Relaxed structures from a DFT study of these cases:
- a 2-atom Mo cluster on Si(100)-(2×1), with one Cl on each dimer atom
- a single Mo adatom on Si(100)-(2×1), with one Cl on each dimer atom
- a 3-atom Mo cluster on Si(100)-(2×1), with one Cl on each dimer atom

They can include metastable forms and reference structures, such as a clean host or a free molecule. Learned potentials proposed many of the starting structures, and made any amorphous part.

A slab (Cl8H16MoSi56), relaxed in r2SCAN+rVV10 with the first 32 atoms held:
81
Lattice="10.8715 0 0 0 10.8715 0 0 0 29.4" pbc="T T F"
H 0.806 0.807 2.004
H 6.24 0.805 2
H 1.913 1.914 2.004
H 7.35 1.915 2
H 3.524 3.525 2.004
H 8.958 3.523 2
H 4.631 4.632 2.004
H 10.068 4.633 2
H 0.804 6.241 2
H 6.241 6.242 2.004
H 1.914 7.351 2
H 7.349 7.35 2.004
H 3.522 8.959 2
H 8.959 8.96 2.004
H 4.632 10.069 2
H 10.066 10.068 2.004
Si 0 0.001 2.927
Si 5.436 0.001 2.927
Si 2.718 2.719 2.927
Si 8.154 2.719 2.927
Si 0 5.437 2.927
Si 5.436 5.437 2.927
Si 2.718 8.155 2.927
Si 8.154 8.155 2.927
Si 4.077 1.36 4.286
Si 9.513 1.36 4.286
Si 1.359 4.078 4.286
Si 6.795 4.078 4.286
Si 4.077 6.796 4.286
Si 9.513 6.796 4.286
Si 1.359 9.514 4.286
Si 6.795 9.514 4.286
Si 8.136 0.019 5.647
Si 5.444 2.711 5.641
Si 10.863 2.735 5.644
Si 8.171 5.426 5.629
Si 0.025 8.13 5.645
Si 5.42 8.164 5.644
Si 2.73 10.855 5.629
Si 2.698 5.457 5.658
Si 1.376 1.359 6.931
Si 4.08 4.075 6.946
Si 6.797 6.779 6.931
Si 9.517 9.51 6.922
Si 6.784 1.371 7.032
Si 9.539 4.118 7.047
Si 4.037 9.488 7.047
Si 1.357 6.798 7.093
Si 0.005 -0.001 8.238
Si 8.156 8.15 8.238
Si 2.748 2.692 8.273
Si 5.464 5.407 8.273
Si 8.166 2.782 8.376
Si 5.373 10.86 8.376
Si 0.006 5.45 8.51
Si 2.705 8.149 8.51
Si 9.61 1.381 9.644
Si 6.775 9.417 9.644
Si 1.444 3.999 9.738
Si 4.156 6.712 9.738
Mo 6.843 1.312 9.822
Si 4.011 1.361 9.767
Si 6.795 4.144 9.767
Si 9.43 6.882 9.766
Si 1.273 9.596 9.766
Si 8.563 10.464 10.75
Si 3.276 4.88 10.922
Si 2.196 0.507 10.996
Si 0.492 2.234 10.962
Si 5.023 3.132 10.971
Si 7.648 5.96 10.996
Si 5.922 7.664 10.962
Si 10.294 8.733 10.96
Cl 7.601 0.554 12.375
Cl 2.749 5.406 12.848
Cl 2.651 0.008 12.94
Cl 10.813 2.727 12.882
Cl 8.147 5.504 12.94
Cl 5.428 8.214 12.882
Cl 5.273 2.882 13.006
Cl 10.667 8.36 12.95

A slab (Cl8H16MoSi56), relaxed in PBEsol with the first 32 atoms held:
81
Lattice="10.8715 0 0 0 10.8715 0 0 0 29.4" pbc="T T F"
H 0.806 0.807 2.004
H 6.24 0.805 2
H 1.913 1.914 2.004
H 7.35 1.915 2
H 3.524 3.525 2.004
H 8.958 3.523 2
H 4.631 4.632 2.004
H 10.068 4.633 2
H 0.804 6.241 2
H 6.241 6.242 2.004
H 1.914 7.351 2
H 7.349 7.35 2.004
H 3.522 8.959 2
H 8.959 8.96 2.004
H 4.632 10.069 2
H 10.066 10.068 2.004
Si 0 0.001 2.927
Si 5.436 0.001 2.927
Si 2.718 2.719 2.927
Si 8.154 2.719 2.927
Si 0 5.437 2.927
Si 5.436 5.437 2.927
Si 2.718 8.155 2.927
Si 8.154 8.155 2.927
Si 4.077 1.36 4.286
Si 9.513 1.36 4.286
Si 1.359 4.078 4.286
Si 6.795 4.078 4.286
Si 4.077 6.796 4.286
Si 9.513 6.796 4.286
Si 1.359 9.514 4.286
Si 6.795 9.514 4.286
Si 8.133 0.022 5.645
Si 5.442 2.713 5.635
Si 10.867 2.732 5.638
Si 8.172 5.427 5.624
Si 0.024 8.131 5.643
Si 5.424 8.159 5.638
Si 2.728 10.855 5.624
Si 2.699 5.457 5.657
Si 1.378 1.358 6.929
Si 4.08 4.075 6.943
Si 6.797 6.777 6.928
Si 9.515 9.512 6.916
Si 6.779 1.376 7.024
Si 9.55 4.124 7.031
Si 4.031 9.476 7.031
Si 1.356 6.799 7.085
Si 10.87 0.004 8.233
Si 8.151 8.157 8.233
Si 2.756 2.683 8.271
Si 8.165 2.795 8.339
Si 5.472 5.399 8.271
Si 5.36 10.861 8.339
Si 0.012 5.451 8.502
Si 2.704 8.143 8.502
Si 9.597 1.402 9.622
Si 6.753 9.43 9.622
Si 1.451 3.997 9.727
Si 4.158 6.705 9.727
Si 4.024 1.34 9.75
Mo 6.838 1.317 9.798
Si 6.815 4.131 9.75
Si 9.428 6.881 9.75
Si 1.274 9.599 9.75
Si 8.561 10.466 10.697
Si 0.492 2.232 10.943
Si 3.311 4.845 10.897
Si 5.923 7.663 10.943
Si 10.287 8.739 10.932
Si 2.193 0.51 10.98
Si 5.059 3.096 10.956
Si 7.645 5.962 10.98
Cl 7.524 0.631 12.255
Cl 2.808 5.347 12.84
Cl 2.622 0.014 12.934
Cl 10.825 2.715 12.873
Cl 8.141 5.533 12.934
Cl 5.44 8.202 12.873
Cl 10.627 8.4 12.937
Cl 5.278 2.877 13.003

A slab (Cl8H16MoSi56), relaxed in rev-vdW-DF2 with the first 32 atoms held:
81
Lattice="10.8715 0 0 0 10.8715 0 0 0 29.4" pbc="T T F"
H 0.806 0.807 2.004
H 6.24 0.805 2
H 1.913 1.914 2.004
H 7.35 1.915 2
H 3.524 3.525 2.004
H 8.958 3.523 2
H 4.631 4.632 2.004
H 10.068 4.633 2
H 0.804 6.241 2
H 6.241 6.242 2.004
H 1.914 7.351 2
H 7.349 7.35 2.004
H 3.522 8.959 2
H 8.959 8.96 2.004
H 4.632 10.069 2
H 10.066 10.068 2.004
Si 0 0.001 2.927
Si 5.436 0.001 2.927
Si 2.718 2.719 2.927
Si 8.154 2.719 2.927
Si 0 5.437 2.927
Si 5.436 5.437 2.927
Si 2.718 8.155 2.927
Si 8.154 8.155 2.927
Si 4.077 1.36 4.286
Si 9.513 1.36 4.286
Si 1.359 4.078 4.286
Si 6.795 4.078 4.286
Si 4.077 6.796 4.286
Si 9.513 6.796 4.286
Si 1.359 9.514 4.286
Si 6.795 9.514 4.286
Si 8.169 5.428 5.637
Si 2.727 10.857 5.638
Si 8.138 0.018 5.659
Si 5.442 2.713 5.652
Si 10.866 2.732 5.652
Si 2.699 5.456 5.669
Si 0.024 8.132 5.657
Si 5.423 8.161 5.652
Si 9.517 9.51 6.946
Si 1.376 1.359 6.953
Si 6.783 1.372 7.049
Si 4.08 4.075 6.97
Si 6.796 6.779 6.953
Si 9.543 4.121 7.056
Si 1.357 6.798 7.111
Si 4.034 9.483 7.056
Si 0.005 0 8.27
Si 2.749 2.689 8.306
Si 5.466 5.406 8.306
Si 8.155 8.15 8.27
Si 8.171 2.789 8.392
Si 5.366 10.856 8.392
Si 0.007 5.448 8.536
Si 2.707 8.148 8.536
Si 9.608 1.393 9.677
Si 6.762 9.419 9.677
Si 4.016 1.351 9.802
Si 1.441 3.999 9.777
Si 6.804 4.139 9.802
Si 4.157 6.714 9.777
Si 9.43 6.875 9.803
Si 1.28 9.597 9.803
Mo 6.841 1.314 9.858
Si 8.566 10.461 10.78
Si 2.201 0.506 11.049
Si 0.489 2.234 11.014
Si 5.034 3.121 11.021
Si 3.279 4.876 10.964
Si 7.649 5.954 11.049
Si 5.921 7.666 11.014
Si 10.302 8.725 11
Cl 7.572 0.583 12.394
Cl 10.798 2.736 12.944
Cl 2.733 5.422 12.896
Cl 5.419 8.229 12.944
Cl 8.16 5.49 13.003
Cl 10.674 8.353 13.006
Cl 2.665 10.866 13.003
Cl 5.269 2.885 13.077

A slab (Cl8H16Mo2Si56), relaxed in r2SCAN+rVV10 with the first 32 atoms held:
82
Lattice="10.8715 0 0 0 10.8715 0 0 0 29.4" pbc="T T F"
H 0.806 0.807 2.004
H 6.24 0.805 2
H 1.913 1.914 2.004
H 7.35 1.915 2
H 3.524 3.525 2.004
H 8.958 3.523 2
H 4.631 4.632 2.004
H 10.068 4.633 2
H 0.804 6.241 2
H 6.241 6.242 2.004
H 1.914 7.351 2
H 7.349 7.35 2.004
H 3.522 8.959 2
H 8.959 8.96 2.004
H 4.632 10.069 2
H 10.066 10.068 2.004
Si 0 0.001 2.927
Si 5.436 0.001 2.927
Si 2.718 2.719 2.927
Si 8.154 2.719 2.927
Si 0 5.437 2.927
Si 5.436 5.437 2.927
Si 2.718 8.155 2.927
Si 8.154 8.155 2.927
Si 4.077 1.36 4.286
Si 9.513 1.36 4.286
Si 1.359 4.078 4.286
Si 6.795 4.078 4.286
Si 4.077 6.796 4.286
Si 9.513 6.796 4.286
Si 1.359 9.514 4.286
Si 6.795 9.514 4.286
Si 8.131 0.034 5.643
Si 5.453 2.714 5.646
Si 10.857 2.715 5.645
Si 8.171 5.418 5.649
Si 2.716 5.452 5.646
Si 0.03 8.132 5.647
Si 2.715 10.857 5.644
Si 5.418 8.171 5.65
Si 6.803 6.802 6.95
Si 9.514 9.522 6.912
Si 1.346 1.345 6.969
Si 9.506 4.046 7.047
Si 4.096 4.094 6.958
Si 4.045 9.51 7.048
Si 6.795 1.386 7.066
Si 1.389 6.795 7.067
Si 2.719 2.725 8.268
Si 5.459 5.46 8.31
Si 8.161 8.192 8.257
Si 10.844 10.837 8.303
Si 5.387 0.03 8.394
Si 0.031 5.384 8.391
Si 8.152 2.729 8.495
Si 2.741 8.144 8.498
Si 9.503 6.795 9.609
Si 6.731 9.463 9.641
Si 4.02 1.426 9.734
Si 1.416 4.016 9.743
Si 9.549 1.288 9.773
Si 6.769 4.164 9.801
Si 4.191 6.776 9.804
Si 1.309 9.548 9.773
Si 3.227 4.95 10.945
Si 7.756 6.005 10.916
Si 8.369 10.469 10.929
Si 2.223 0.501 10.957
Si 0.497 2.211 10.968
Si 4.934 3.233 10.959
Si 10.498 8.397 10.965
Si 5.826 7.892 11.122
Mo 8.904 8.92 12.786
Cl 7.618 0.226 12.871
Cl 10.85 2.701 12.9
Cl 5.343 2.792 12.928
Cl 2.804 5.398 12.917
Mo 7.417 7.303 12.911
Cl 0.194 7.618 12.923
Cl 2.717 10.835 12.89
Cl 8.148 5.307 13.987
Cl 8.067 8.502 15.066

A slab (Cl8H16Mo2Si56), relaxed in r2SCAN+rVV10 with the first 32 atoms held:
82
Lattice="10.8715 0 0 0 10.8715 0 0 0 29.4" pbc="T T F"
H 0.806 0.807 2.004
H 6.24 0.805 2
H 1.913 1.914 2.004
H 7.35 1.915 2
H 3.524 3.525 2.004
H 8.958 3.523 2
H 4.631 4.632 2.004
H 10.068 4.633 2
H 0.804 6.241 2
H 6.241 6.242 2.004
H 1.914 7.351 2
H 7.349 7.35 2.004
H 3.522 8.959 2
H 8.959 8.96 2.004
H 4.632 10.069 2
H 10.066 10.068 2.004
Si 0 0.001 2.927
Si 5.436 0.001 2.927
Si 2.718 2.719 2.927
Si 8.154 2.719 2.927
Si 0 5.437 2.927
Si 5.436 5.437 2.927
Si 2.718 8.155 2.927
Si 8.154 8.155 2.927
Si 4.077 1.36 4.286
Si 9.513 1.36 4.286
Si 1.359 4.078 4.286
Si 6.795 4.078 4.286
Si 4.077 6.796 4.286
Si 9.513 6.796 4.286
Si 1.359 9.514 4.286
Si 6.795 9.514 4.286
Si 8.137 0.021 5.649
Si 5.475 2.695 5.638
Si 10.844 2.74 5.64
Si 8.163 5.419 5.65
Si 2.697 5.465 5.64
Si 5.416 8.172 5.649
Si 2.742 10.834 5.638
Si 0.018 8.146 5.65
Si 1.347 1.335 6.893
Si 4.102 4.09 6.892
Si 6.782 6.794 6.946
Si 9.515 9.527 6.946
Si 6.806 1.36 7.085
Si 9.499 4.078 7.072
Si 1.36 6.809 7.072
Si 4.078 9.503 7.085
Si 2.731 2.706 8.139
Si 10.856 0.039 8.279
Si 5.398 5.452 8.279
Si 8.148 8.161 8.26
Si 0.004 5.434 8.442
Si 8.16 2.715 8.498
Si 2.722 8.149 8.498
Si 5.446 10.862 8.476
Si 1.456 3.98 9.582
Si 4 1.437 9.661
Si 6.724 4.145 9.731
Si 9.456 6.853 9.717
Si 1.292 9.585 9.731
Si 9.614 1.358 9.803
Si 4.079 6.694 9.803
Si 6.859 9.449 9.758
Si 2.126 0.629 10.82
Si 4.808 3.312 10.82
Si 7.652 5.941 10.934
Si 10.368 8.656 10.934
Si 0.507 2.375 11.034
Si 3.062 4.93 11.034
Si 5.915 7.642 10.96
Si 8.666 10.393 10.96
Cl 8.191 0.006 12.914
Cl 2.733 0.18 12.883
Cl 5.258 2.704 12.883
Mo 1.587 3.85 12.867
Cl 8.204 5.372 12.851
Cl 0.065 8.104 12.851
Cl 5.431 8.118 12.914
Mo 2.917 2.521 13.828
Cl 0.707 2.357 14.816
Cl 3.08 4.731 14.815

A slab (Cl8H16Mo2Si56), relaxed in r2SCAN+rVV10 with the first 32 atoms held:
82
Lattice="10.8715 0 0 0 10.8715 0 0 0 29.4" pbc="T T F"
H 0.806 0.807 2.004
H 6.24 0.805 2
H 1.913 1.914 2.004
H 7.35 1.915 2
H 3.524 3.525 2.004
H 8.958 3.523 2
H 4.631 4.632 2.004
H 10.068 4.633 2
H 0.804 6.241 2
H 6.241 6.242 2.004
H 1.914 7.351 2
H 7.349 7.35 2.004
H 3.522 8.959 2
H 8.959 8.96 2.004
H 4.632 10.069 2
H 10.066 10.068 2.004
Si 0 0.001 2.927
Si 5.436 0.001 2.927
Si 2.718 2.719 2.927
Si 8.154 2.719 2.927
Si 0 5.437 2.927
Si 5.436 5.437 2.927
Si 2.718 8.155 2.927
Si 8.154 8.155 2.927
Si 4.077 1.36 4.286
Si 9.513 1.36 4.286
Si 1.359 4.078 4.286
Si 6.795 4.078 4.286
Si 4.077 6.796 4.286
Si 9.513 6.796 4.286
Si 1.359 9.514 4.286
Si 6.795 9.514 4.286
Si 8.137 0.009 5.643
Si 5.463 2.689 5.631
Si 10.862 2.739 5.648
Si 8.182 5.421 5.647
Si 2.687 5.461 5.641
Si 2.732 10.87 5.629
Si 0.004 8.137 5.651
Si 5.42 8.169 5.65
Si 1.363 1.354 6.945
Si 4.071 4.062 6.893
Si 6.79 6.776 6.947
Si 4.069 9.544 7.041
Si 9.486 9.495 6.962
Si 6.811 1.358 7.06
Si 9.549 4.1 7.073
Si 1.34 6.799 7.076
Si 5.408 5.398 8.235
Si 2.743 2.723 8.253
Si 8.13 8.12 8.317
Si 10.868 10.863 8.264
Si 5.439 0.005 8.448
Si 8.187 2.726 8.422
Si 2.684 8.214 8.412
Si 0.028 5.436 8.526
Si 4.119 6.795 9.586
Si 9.608 1.344 9.714
Si 4.016 1.397 9.722
Si 6.722 4.083 9.66
Si 1.527 4.035 9.758
Si 9.426 6.815 9.816
Si 6.824 9.488 9.767
Si 1.259 9.558 9.768
Si 5.924 7.577 10.831
Si 2.221 0.483 10.95
Si 0.554 2.24 10.945
Si 8.623 10.452 10.912
Si 3.14 5.253 11.018
Si 7.569 5.895 10.962
Si 10.281 8.695 11.003
Si 5.161 2.914 11.087
Mo 6.909 3.975 12.358
Cl 1.842 6.219 12.373
Cl 8.04 0.151 12.814
Mo 4.803 4.676 12.813
Cl 0.047 2.735 12.878
Cl 5.144 7.254 12.881
Cl 2.802 10.852 12.864
Cl 10.532 8.467 13.038
Cl 3.903 3.347 14.406
Cl 7.844 3.705 14.401

A slab (Cl8H16Mo2Si56), relaxed in PBEsol with the first 32 atoms held:
82
Lattice="10.8715 0 0 0 10.8715 0 0 0 29.4" pbc="T T F"
H 0.806 0.807 2.004
H 6.24 0.805 2
H 1.913 1.914 2.004
H 7.35 1.915 2
H 3.524 3.525 2.004
H 8.958 3.523 2
H 4.631 4.632 2.004
H 10.068 4.633 2
H 0.804 6.241 2
H 6.241 6.242 2.004
H 1.914 7.351 2
H 7.349 7.35 2.004
H 3.522 8.959 2
H 8.959 8.96 2.004
H 4.632 10.069 2
H 10.066 10.068 2.004
Si 0 0.001 2.927
Si 5.436 0.001 2.927
Si 2.718 2.719 2.927
Si 8.154 2.719 2.927
Si 0 5.437 2.927
Si 5.436 5.437 2.927
Si 2.718 8.155 2.927
Si 8.154 8.155 2.927
Si 4.077 1.36 4.286
Si 9.513 1.36 4.286
Si 1.359 4.078 4.286
Si 6.795 4.078 4.286
Si 4.077 6.796 4.286
Si 9.513 6.796 4.286
Si 1.359 9.514 4.286
Si 6.795 9.514 4.286
Si 2.731 -0.001 5.625
Si 8.137 0.009 5.639
Si 5.463 2.689 5.626
Si 10.86 2.74 5.644
Si 8.183 5.42 5.645
Si 2.685 5.463 5.637
Si 0.003 8.138 5.647
Si 5.42 8.17 5.648
Si 1.358 1.352 6.937
Si 4.069 4.062 6.884
Si 6.789 6.774 6.942
Si 4.071 9.549 7.034
Si 9.483 9.493 6.958
Si 6.812 1.36 7.05
Si 9.55 4.101 7.07
Si 1.338 6.799 7.067
Si 2.738 2.722 8.24
Si 5.407 5.397 8.229
Si 8.127 8.117 8.313
Si 10.865 10.861 8.258
Si 5.441 0.013 8.437
Si 8.185 2.725 8.412
Si 2.681 8.219 8.393
Si 0.034 5.434 8.517
Si 4.115 6.803 9.567
Si 9.608 1.349 9.703
Si 4.013 1.402 9.707
Si 1.538 4.043 9.749
Si 6.717 4.076 9.651
Si 9.425 6.807 9.8
Si 6.828 9.5 9.752
Si 1.26 9.553 9.754
Si 5.929 7.581 10.795
Si 2.216 0.488 10.927
Si 0.561 2.243 10.921
Si 7.561 5.902 10.943
Si 8.637 10.447 10.896
Si 3.168 5.247 11.007
Si 10.284 8.686 10.979
Si 5.117 2.952 11.07
Mo 6.907 3.982 12.321
Cl 1.862 6.19 12.378
Cl 8.065 0.125 12.809
Mo 4.816 4.706 12.806
Cl 2.779 0.02 12.859
Cl 0.078 2.711 12.87
Cl 5.147 7.185 12.863
Cl 10.543 8.448 13.015
Cl 7.879 3.714 14.331
Cl 3.97 3.403 14.428

A slab (Cl8H16Mo2Si56), relaxed in rev-vdW-DF2 with the first 32 atoms held:
82
Lattice="10.8715 0 0 0 10.8715 0 0 0 29.4" pbc="T T F"
H 0.806 0.807 2.004
H 6.24 0.805 2
H 1.913 1.914 2.004
H 7.35 1.915 2
H 3.524 3.525 2.004
H 8.958 3.523 2
H 4.631 4.632 2.004
H 10.068 4.633 2
H 0.804 6.241 2
H 6.241 6.242 2.004
H 1.914 7.351 2
H 7.349 7.35 2.004
H 3.522 8.959 2
H 8.959 8.96 2.004
H 4.632 10.069 2
H 10.066 10.068 2.004
Si 0 0.001 2.927
Si 5.436 0.001 2.927
Si 2.718 2.719 2.927
Si 8.154 2.719 2.927
Si 0 5.437 2.927
Si 5.436 5.437 2.927
Si 2.718 8.155 2.927
Si 8.154 8.155 2.927
Si 4.077 1.36 4.286
Si 9.513 1.36 4.286
Si 1.359 4.078 4.286
Si 6.795 4.078 4.286
Si 4.077 6.796 4.286
Si 9.513 6.796 4.286
Si 1.359 9.514 4.286
Si 6.795 9.514 4.286
Si 2.73 -0.001 5.637
Si 5.463 2.691 5.64
Si 8.139 0.008 5.653
Si 10.862 2.739 5.659
Si 8.182 5.421 5.657
Si 2.687 5.461 5.651
Si 0.003 8.138 5.661
Si 5.421 8.167 5.661
Si 4.072 4.063 6.912
Si 1.361 1.353 6.965
Si 6.79 6.772 6.969
Si 9.485 9.495 6.983
Si 6.815 1.362 7.075
Si 9.548 4.101 7.092
Si 1.339 6.798 7.093
Si 4.067 9.543 7.054
Si 2.743 2.723 8.278
Si 5.406 5.397 8.27
Si 8.13 8.117 8.346
Si 10.865 10.863 8.295
Si 2.683 8.214 8.435
Si 5.439 0.007 8.462
Si 8.185 2.732 8.451
Si 0.03 5.434 8.553
Si 4.115 6.797 9.624
Si 4.021 1.394 9.749
Si 6.718 4.082 9.707
Si 9.607 1.352 9.752
Si 1.531 4.036 9.794
Si 6.82 9.496 9.793
Si 1.258 9.552 9.805
Si 9.427 6.812 9.855
Si 5.922 7.585 10.869
Si 2.231 0.475 10.987
Si 0.561 2.24 10.99
Si 7.572 5.902 11.021
Si 10.276 8.697 11.049
Si 8.615 10.459 10.95
Si 5.169 2.891 11.147
Si 3.138 5.255 11.068
Mo 6.918 3.979 12.422
Cl 1.795 6.24 12.391
Cl 8.002 0.159 12.86
Cl 0.061 2.736 12.941
Mo 4.797 4.668 12.876
Cl 5.121 7.209 12.95
Cl 2.838 10.826 12.907
Cl 10.511 8.48 13.104
Cl 3.917 3.324 14.471
Cl 7.88 3.743 14.46

A slab (Cl8H16Mo3Si56), relaxed in r2SCAN+rVV10 with the first 32 atoms held:
83
Lattice="10.8715 0 0 0 10.8715 0 0 0 29.4" pbc="T T F"
H 0.806 0.807 2.004
H 6.24 0.805 2
H 1.913 1.914 2.004
H 7.35 1.915 2
H 3.524 3.525 2.004
H 8.958 3.523 2
H 4.631 4.632 2.004
H 10.068 4.633 2
H 0.804 6.241 2
H 6.241 6.242 2.004
H 1.914 7.351 2
H 7.349 7.35 2.004
H 3.522 8.959 2
H 8.959 8.96 2.004
H 4.632 10.069 2
H 10.066 10.068 2.004
Si 0 0.001 2.927
Si 5.436 0.001 2.927
Si 2.718 2.719 2.927
Si 8.154 2.719 2.927
Si 0 5.437 2.927
Si 5.436 5.437 2.927
Si 2.718 8.155 2.927
Si 8.154 8.155 2.927
Si 4.077 1.36 4.286
Si 9.513 1.36 4.286
Si 1.359 4.078 4.286
Si 6.795 4.078 4.286
Si 4.077 6.796 4.286
Si 9.513 6.796 4.286
Si 1.359 9.514 4.286
Si 6.795 9.514 4.286
Si 8.127 0.025 5.646
Si 5.452 2.703 5.644
Si 10.848 2.746 5.646
Si 2.7 5.448 5.638
Si 8.17 5.421 5.644
Si 0.019 8.132 5.642
Si 5.425 8.173 5.638
Si 2.741 10.854 5.642
Si 1.363 1.371 6.921
Si 4.079 4.08 6.936
Si 6.793 6.794 6.936
Si 9.502 9.509 6.922
Si 6.781 1.363 7.082
Si 9.51 4.092 7.082
Si 1.355 6.773 7.059
Si 4.1 9.518 7.059
Si 0.054 10.82 8.222
Si 2.716 2.718 8.258
Si 5.446 5.427 8.265
Si 8.155 8.157 8.259
Si 2.751 8.122 8.4
Si 5.421 0.02 8.496
Si 8.13 2.743 8.473
Si 10.853 5.451 8.496
Si 9.588 1.286 9.646
Si 1.352 9.522 9.637
Si 1.413 4.014 9.733
Si 4.141 6.733 9.718
Si 6.859 9.461 9.735
Si 3.975 1.427 9.767
Si 6.725 4.148 9.785
Si 9.446 6.896 9.767
Si 0.572 2.111 10.861
Si 3.197 4.953 10.95
Si 8.763 10.302 10.861
Si 2.245 0.36 10.954
Si 4.895 3.228 10.968
Si 7.644 5.977 10.969
Si 5.92 7.675 10.95
Si 10.513 8.626 10.952
Mo 9.464 1.408 12.338
Cl 5.285 2.701 12.92
Cl 2.645 5.458 12.867
Cl 8.172 5.583 12.92
Cl 5.415 8.226 12.868
Mo 0.9 0.783 13.047
Mo 10.109 9.985 13.042
Cl 1.474 9.421 13.976
Cl 8.554 2.308 14.169
Cl 1.284 1.789 15.041
Cl 9.103 9.589 15.034

A slab (Cl8H16Mo3Si56), relaxed in PBEsol with the first 32 atoms held:
83
Lattice="10.8715 0 0 0 10.8715 0 0 0 29.4" pbc="T T F"
H 0.806 0.807 2.004
H 6.24 0.805 2
H 1.913 1.914 2.004
H 7.35 1.915 2
H 3.524 3.525 2.004
H 8.958 3.523 2
H 4.631 4.632 2.004
H 10.068 4.633 2
H 0.804 6.241 2
H 6.241 6.242 2.004
H 1.914 7.351 2
H 7.349 7.35 2.004
H 3.522 8.959 2
H 8.959 8.96 2.004
H 4.632 10.069 2
H 10.066 10.068 2.004
Si 0 0.001 2.927
Si 5.436 0.001 2.927
Si 2.718 2.719 2.927
Si 8.154 2.719 2.927
Si 0 5.437 2.927
Si 5.436 5.437 2.927
Si 2.718 8.155 2.927
Si 8.154 8.155 2.927
Si 4.077 1.36 4.286
Si 9.513 1.36 4.286
Si 1.359 4.078 4.286
Si 6.795 4.078 4.286
Si 4.077 6.796 4.286
Si 9.513 6.796 4.286
Si 1.359 9.514 4.286
Si 6.795 9.514 4.286
Si 8.127 0.025 5.643
Si 5.452 2.702 5.64
Si 10.848 2.746 5.643
Si 2.7 5.447 5.634
Si 8.171 5.421 5.64
Si 0.018 8.133 5.639
Si 5.426 8.173 5.634
Si 2.74 10.855 5.639
Si 1.362 1.371 6.919
Si 4.079 4.079 6.93
Si 6.794 6.794 6.931
Si 9.502 9.51 6.92
Si 1.353 6.771 7.048
Si 4.102 9.52 7.048
Si 6.779 1.362 7.073
Si 9.511 4.094 7.073
Si 0.056 10.817 8.223
Si 2.716 2.717 8.254
Si 5.448 5.424 8.257
Si 8.156 8.157 8.255
Si 2.756 8.117 8.378
Si 5.418 0.021 8.485
Si 8.126 2.747 8.454
Si 10.852 5.455 8.484
Si 9.581 1.294 9.626
Si 1.363 9.511 9.621
Si 1.411 4.019 9.718
Si 4.141 6.733 9.7
Si 6.854 9.463 9.719
Si 3.972 1.421 9.757
Si 6.727 4.145 9.769
Si 9.451 6.899 9.757
Si 0.581 2.103 10.83
Si 8.771 10.293 10.83
Si 2.238 0.353 10.938
Si 4.894 3.229 10.944
Si 3.204 4.949 10.926
Si 7.644 5.977 10.944
Si 5.924 7.669 10.926
Si 10.52 8.633 10.937
Mo 9.463 1.409 12.288
Cl 5.269 2.722 12.909
Cl 2.674 5.441 12.857
Cl 8.151 5.6 12.908
Cl 5.432 8.198 12.857
Mo 0.886 0.796 13.016
Mo 10.095 9.999 13.01
Cl 1.442 9.452 13.941
Cl 8.549 2.313 14.098
Cl 1.229 1.778 15.015
Cl 9.124 9.641 15.013

A slab (Cl8H16Mo3Si56), relaxed in rev-vdW-DF2 with the first 32 atoms held:
83
Lattice="10.8715 0 0 0 10.8715 0 0 0 29.4" pbc="T T F"
H 0.806 0.807 2.004
H 6.24 0.805 2
H 1.913 1.914 2.004
H 7.35 1.915 2
H 3.524 3.525 2.004
H 8.958 3.523 2
H 4.631 4.632 2.004
H 10.068 4.633 2
H 0.804 6.241 2
H 6.241 6.242 2.004
H 1.914 7.351 2
H 7.349 7.35 2.004
H 3.522 8.959 2
H 8.959 8.96 2.004
H 4.632 10.069 2
H 10.066 10.068 2.004
Si 0 0.001 2.927
Si 5.436 0.001 2.927
Si 2.718 2.719 2.927
Si 8.154 2.719 2.927
Si 0 5.437 2.927
Si 5.436 5.437 2.927
Si 2.718 8.155 2.927
Si 8.154 8.155 2.927
Si 4.077 1.36 4.286
Si 9.513 1.36 4.286
Si 1.359 4.078 4.286
Si 6.795 4.078 4.286
Si 4.077 6.796 4.286
Si 9.513 6.796 4.286
Si 1.359 9.514 4.286
Si 6.795 9.514 4.286
Si 2.702 5.446 5.647
Si 5.427 8.171 5.648
Si 8.128 0.025 5.656
Si 5.452 2.703 5.655
Si 10.848 2.745 5.656
Si 8.169 5.421 5.655
Si 0.018 8.133 5.652
Si 2.74 10.855 5.651
Si 1.362 1.37 6.943
Si 9.503 9.511 6.943
Si 4.08 4.079 6.958
Si 6.794 6.794 6.958
Si 6.783 1.364 7.099
Si 9.508 4.09 7.099
Si 1.354 6.771 7.072
Si 4.102 9.519 7.072
Si 2.714 2.717 8.288
Si 5.45 5.423 8.298
Si 8.155 8.159 8.288
Si 0.058 10.815 8.256
Si 2.752 8.122 8.417
Si 5.42 0.023 8.519
Si 8.132 2.741 8.503
Si 10.85 5.452 8.518
Si 9.591 1.283 9.687
Si 4.138 6.736 9.75
Si 1.359 9.514 9.677
Si 3.972 1.422 9.803
Si 1.406 4.016 9.767
Si 6.729 4.144 9.83
Si 9.45 6.9 9.802
Si 6.857 9.467 9.768
Si 0.58 2.108 10.912
Si 8.765 10.293 10.911
Si 2.262 0.337 11.016
Si 4.89 3.226 11.013
Si 3.189 4.959 10.989
Si 7.647 5.982 11.014
Si 5.915 7.683 10.99
Si 10.536 8.609 11.014
Mo 9.461 1.41 12.389
Cl 2.615 5.481 12.913
Cl 5.392 8.257 12.914
Cl 5.267 2.684 12.98
Cl 8.192 5.603 12.98
Mo 0.904 0.781 13.1
Mo 10.101 9.975 13.096
Cl 1.47 9.413 14.038
Cl 8.549 2.315 14.219
Cl 1.291 1.789 15.1
Cl 9.092 9.58 15.093
